Relaxed structures from a DFT study of CH3C(CH)NCCHN adsorbed on Al/Co-terminated CoAl(110)

They can include metastable forms and reference structures, such as a clean host or a free molecule. Learned potentials proposed many of the starting structures, and made any amorphous part.

A slab (Al32C5Co32H5N2), relaxed in rev-vdW-DF2 with the first 32 atoms held:
76
Lattice="9.8332 0 0 -3.2777 9.2708 0 0 0 25" pbc="T T F"
Al 0 0 6
Co 2.458 0 6
Al 4.917 0 6
Co 7.375 0 6
Co -0.819 2.318 6
Al 1.639 2.318 6
Co 4.097 2.318 6
Al 6.555 2.318 6
Al -1.639 4.635 6
Co 0.819 4.635 6
Al 3.278 4.635 6
Co 5.736 4.635 6
Co -2.458 6.953 6
Al 0 6.953 6
Co 2.458 6.953 6
Al 4.917 6.953 6
Co 0.819 1.159 8.007
Al 3.278 1.159 8.007
Co 5.736 1.159 8.007
Al 8.194 1.159 8.007
Al 0 3.477 8.007
Co 2.458 3.477 8.007
Al 4.917 3.477 8.007
Co 7.375 3.477 8.007
Co -0.819 5.794 8.007
Al 1.639 5.794 8.007
Co 4.097 5.794 8.007
Al 6.555 5.794 8.007
Al -1.639 8.112 8.007
Co 0.819 8.112 8.007
Al 3.278 8.112 8.007
Co 5.736 8.112 8.007
Al 0.011 0.007 9.978
Al 4.934 0.004 10.011
Co 7.382 0.017 9.995
Al 1.631 2.312 10.008
Co 4.114 2.325 10.027
Al 6.567 2.322 10.027
Co 9.013 2.318 9.993
Co 0.81 4.618 9.996
Al 3.255 4.626 9.991
Co 5.698 4.63 10.041
Al 8.18 4.635 9.975
Al 4.924 6.949 10.031
Co -2.453 6.958 9.99
Co -0.795 9.258 10.004
Al 0 6.955 10.052
Co 2.451 6.961 10.055
Co 0.792 1.111 11.92
Co 7.44 3.531 11.925
Co -0.912 5.73 11.924
Co 5.839 8.173 11.912
Co 5.698 1.091 12.016
Al 3.19 1.206 12.034
Co 2.492 3.51 11.991
Co 4.028 5.707 11.996
Al 0.029 3.425 12.145
Al 1.435 5.737 12.076
Al 6.522 5.819 12.105
Al -1.591 8.088 12.131
Co 0.872 8.247 12.098
Al 3.477 8.152 12.067
Al 8.175 1.199 12.151
Al 5.1 3.358 12.246
N 3.768 4.172 13.286
C 4.644 0.415 13.524
C 2.639 6.213 13.544
N 2.554 7.633 13.642
C 3.689 5.374 13.973
C 1.504 8.372 14.118
H 3.972 1.031 14.162
H 4.43 5.615 14.746
H 0.539 6.81 15.231
C 0.734 7.89 15.31
H -0.222 8.421 15.403
H 1.322 8.063 16.228

A slab (Al32C5Co32H5N2), relaxed in rev-vdW-DF2 with the first 32 atoms held:
76
Lattice="9.8332 0 0 -3.2777 9.2708 0 0 0 25" pbc="T T F"
Al 0 0 6
Co 2.458 0 6
Al 4.917 0 6
Co 7.375 0 6
Co -0.819 2.318 6
Al 1.639 2.318 6
Co 4.097 2.318 6
Al 6.555 2.318 6
Al -1.639 4.635 6
Co 0.819 4.635 6
Al 3.278 4.635 6
Co 5.736 4.635 6
Co -2.458 6.953 6
Al 0 6.953 6
Co 2.458 6.953 6
Al 4.917 6.953 6
Co 0.819 1.159 8.007
Al 3.278 1.159 8.007
Co 5.736 1.159 8.007
Al 8.194 1.159 8.007
Al 0 3.477 8.007
Co 2.458 3.477 8.007
Al 4.917 3.477 8.007
Co 7.375 3.477 8.007
Co -0.819 5.794 8.007
Al 1.639 5.794 8.007
Co 4.097 5.794 8.007
Al 6.555 5.794 8.007
Al -1.639 8.112 8.007
Co 0.819 8.112 8.007
Al 3.278 8.112 8.007
Co 5.736 8.112 8.007
Al 0.004 0.007 10.009
Co 2.439 0.008 10.028
Co -0.811 2.314 10.025
Al 1.647 2.321 10.019
Co 4.09 2.314 10.005
Al 6.535 2.334 10.034
Co 0.826 4.64 9.983
Al 3.281 4.628 9.986
Co 5.747 4.63 10.014
Al 8.19 4.641 9.992
Al 4.914 6.939 10.025
Al 0.006 6.961 10.014
Co 2.467 6.951 9.987
Co 7.36 6.96 10.043
Al 1.633 9.264 9.973
Co 4.116 9.259 10.027
Co 5.617 1.084 11.915
Co 2.49 3.511 11.928
Co -0.751 5.734 11.89
Co 4.053 5.737 11.911
Co 0.869 8.155 11.919
Co 0.787 1.085 12.043
Al 7.958 1.238 12.034
Co 7.413 3.614 12.01
Co 5.759 8.145 12.001
Al 0.072 3.483 12.063
Al 1.651 5.826 12.142
Al 3.291 8.084 12.131
Al 3.226 1.173 12.178
Al 4.946 3.445 12.162
Al 6.491 5.774 12.197
Al -1.5 8.066 12.16
N 6.998 7.25 13.319
C -0.018 0.244 13.498
N 9.083 1.412 13.549
C 8.413 3.646 13.7
C 6.266 8.215 13.985
C -0.724 2.59 14.296
H -1.424 4.55 14.328
H 5.553 7.983 14.783
H 1.121 2.368 15.354
C 0.065 2.615 15.563
H 0.025 3.608 16.027
H -0.311 1.867 16.279

A slab (Al32C5Co32H5N2), relaxed in rev-vdW-DF2 with the first 32 atoms held:
76
Lattice="9.8332 0 0 -3.2777 9.2708 0 0 0 25" pbc="T T F"
Al 0 0 6
Co 2.458 0 6
Al 4.917 0 6
Co 7.375 0 6
Co -0.819 2.318 6
Al 1.639 2.318 6
Co 4.097 2.318 6
Al 6.555 2.318 6
Al -1.639 4.635 6
Co 0.819 4.635 6
Al 3.278 4.635 6
Co 5.736 4.635 6
Co -2.458 6.953 6
Al 0 6.953 6
Co 2.458 6.953 6
Al 4.917 6.953 6
Co 0.819 1.159 8.007
Al 3.278 1.159 8.007
Co 5.736 1.159 8.007
Al 8.194 1.159 8.007
Al 0 3.477 8.007
Co 2.458 3.477 8.007
Al 4.917 3.477 8.007
Co 7.375 3.477 8.007
Co -0.819 5.794 8.007
Al 1.639 5.794 8.007
Co 4.097 5.794 8.007
Al 6.555 5.794 8.007
Al -1.639 8.112 8.007
Co 0.819 8.112 8.007
Al 3.278 8.112 8.007
Co 5.736 8.112 8.007
Co 7.356 0.019 10.032
Al 9.821 0.012 9.998
Al 1.634 2.32 10.002
Co 4.112 2.295 10.017
Al 6.565 2.332 10.002
Co 9.002 2.323 10.015
Al -1.637 4.642 10.014
Al 3.279 4.624 10.005
Co 5.742 4.633 9.986
Co 0.801 4.651 10.025
Co -2.431 6.953 10.004
Al 0.007 6.955 10.003
Co 2.45 6.961 10.026
Al 4.916 6.953 9.985
Co -0.814 9.249 10.025
Al 1.63 9.249 10.021
Co 0.803 1.171 11.923
Co 5.65 1.218 11.93
Co 2.449 3.463 11.926
Co 7.385 3.497 11.916
Co 4.135 5.779 11.912
Co 5.788 8.055 11.867
Co -0.759 5.831 12.021
Al 3.205 1.167 12.13
Al 0.014 3.471 12.143
Al 4.888 3.498 12.117
Al 1.741 5.748 12.131
Al 6.567 5.788 12.091
Co 0.854 8.045 12.135
Al 8.216 1.131 12.23
Al 3.335 8.04 12.161
Al -1.702 8.171 12.156
N 6.792 0.342 13.265
C -0.344 7.123 13.415
H -0.644 5.95 13.633
C 1.237 9.016 13.797
C 5.639 0.682 13.918
H 5.64 1.438 14.714
C -0.412 7.782 14.667
N 0.446 8.812 14.855
H -1.949 6.519 15.509
C -1.319 7.375 15.786
H -1.972 8.217 16.063
H -0.731 7.114 16.679

A slab (Al32C5Co32H5N2), relaxed in rev-vdW-DF2 with the first 32 atoms held:
76
Lattice="9.8332 0 0 -3.2777 9.2708 0 0 0 25" pbc="T T F"
Al 0 0 6
Co 2.458 0 6
Al 4.917 0 6
Co 7.375 0 6
Co -0.819 2.318 6
Al 1.639 2.318 6
Co 4.097 2.318 6
Al 6.555 2.318 6
Al -1.639 4.635 6
Co 0.819 4.635 6
Al 3.278 4.635 6
Co 5.736 4.635 6
Co -2.458 6.953 6
Al 0 6.953 6
Co 2.458 6.953 6
Al 4.917 6.953 6
Co 0.819 1.159 8.007
Al 3.278 1.159 8.007
Co 5.736 1.159 8.007
Al 8.194 1.159 8.007
Al 0 3.477 8.007
Co 2.458 3.477 8.007
Al 4.917 3.477 8.007
Co 7.375 3.477 8.007
Co -0.819 5.794 8.007
Al 1.639 5.794 8.007
Co 4.097 5.794 8.007
Al 6.555 5.794 8.007
Al -1.639 8.112 8.007
Co 0.819 8.112 8.007
Al 3.278 8.112 8.007
Co 5.736 8.112 8.007
Al 4.91 0.002 9.982
Co 7.366 0.006 10.003
Al 9.83 0.005 9.996
Al 1.625 2.323 10.001
Co 4.12 2.327 10.029
Al 6.569 2.314 10.031
Co 9.011 2.321 9.994
Al -1.639 4.642 9.984
Co 0.823 4.642 10.025
Al 3.267 4.642 10.005
Co 5.711 4.634 10.036
Co 2.451 6.948 10.042
Al 4.918 6.947 10.034
Al -0.008 6.954 10.037
Co 7.367 6.957 9.993
Co -0.825 9.264 9.983
Co 0.775 1.155 11.929
Co 7.439 3.536 11.924
Co -0.892 5.777 11.933
Co 5.772 8.165 11.932
Co 5.656 1.085 12.009
Al 3.161 1.221 12.021
Co 2.426 3.566 11.969
Al 3.368 8.09 12.047
Co 0.832 8.255 11.989
Al 8.175 1.195 12.117
Co 4.008 5.767 12.059
Al 6.523 5.823 12.113
Al -1.62 8.12 12.136
Al 5.093 3.368 12.154
Al 0.015 3.485 12.153
Al 1.461 5.883 12.298
N 3.759 4.13 13.198
C 1.987 8.924 13.399
H 5.286 0.822 13.634
C 2.648 6.11 13.973
C 3.732 5.19 14.052
C 2.157 8.329 14.702
H 4.524 5.301 14.806
N 2.53 7.078 14.877
H 4.211 0.352 15.917
C 1.938 9.17 15.929
H 5.945 0.726 15.963
H 2.052 8.562 16.834
